Relaxed crystal structures

Re2SiO6 (P-31m), relaxed in r2SCAN:
{"group": "P-31m", "cell": {"a": 4.594, "c": 4.529}, "sites": [["Re", "2d", "1/3", "2/3", 0.5], ["Si", "1a", 0, 0, 0], ["O", "6k", 0.3107, 0, 0.2284]]}

GeRe2O6 (P-31m), relaxed in r2SCAN:
{"group": "P-31m", "cell": {"a": 4.653, "c": 4.716}, "sites": [["Re", "2d", "1/3", "2/3", 0.5], ["Ge", "1a", 0, 0, 0], ["O", "6k", 0.3206, 0, 0.2382]]}

TiRe2O6 (P-31m), relaxed in r2SCAN:
{"group": "P-31m", "cell": {"a": 4.683, "c": 4.893}, "sites": [["Re", "2d", "1/3", "2/3", 0.5], ["Ti", "1a", 0, 0, 0], ["O", "6k", 0.3232, 0, 0.248]]}

SnRe2O6 (P-31m), relaxed in r2SCAN:
{"group": "P-31m", "cell": {"a": 4.712, "c": 5.117}, "sites": [["Re", "2d", "1/3", "2/3", 0.5], ["Sn", "1a", 0, 0, 0], ["O", "6k", 0.3316, 0, 0.2563]]}

GeRe2O6 (P-31m), relaxed in r2SCANh:
{"group": "P-31m", "cell": {"a": 4.632, "c": 4.706}, "sites": [["Re", "2d", "1/3", "2/3", 0.5], ["Ge", "1a", 0, 0, 0], ["O", "6k", 0.32, 0, 0.2384]]}

PtRe2O6 (P-31m), relaxed in r2SCAN:
{"group": "P-31m", "cell": {"a": 4.691, "c": 4.974}, "sites": [["Re", "2d", "1/3", "2/3", 0.5], ["Pt", "1a", 0, 0, 0], ["O", "6k", 0.3304, 0, 0.2537]]}

PdGe2O6 (P42/mnm), relaxed in r2SCAN:
{"group": "P4_2/mnm", "cell": {"a": 4.449, "c": 8.861}, "sites": [["Ge", "4e", 0, 0, 0.3332], ["Pd", "2a", 0, 0, 0], ["O", "4f", 0.3145, 0.3145, 0], ["O", "8j", 0.3033, 0.3033, 0.3257]]}

Pt2GeO6 (Pnnm), relaxed in r2SCAN:
{"group": "Pnnm", "cell": {"a": 4.421, "b": 4.556, "c": 9.206}, "sites": [["Pt", "4e", 0, 0, 0.3326], ["Ge", "2a", 0, 0, 0], ["O", "4g", 0.2746, 0.3256, 0], ["O", "8h", 0.2861, 0.3365, 0.3407]]}
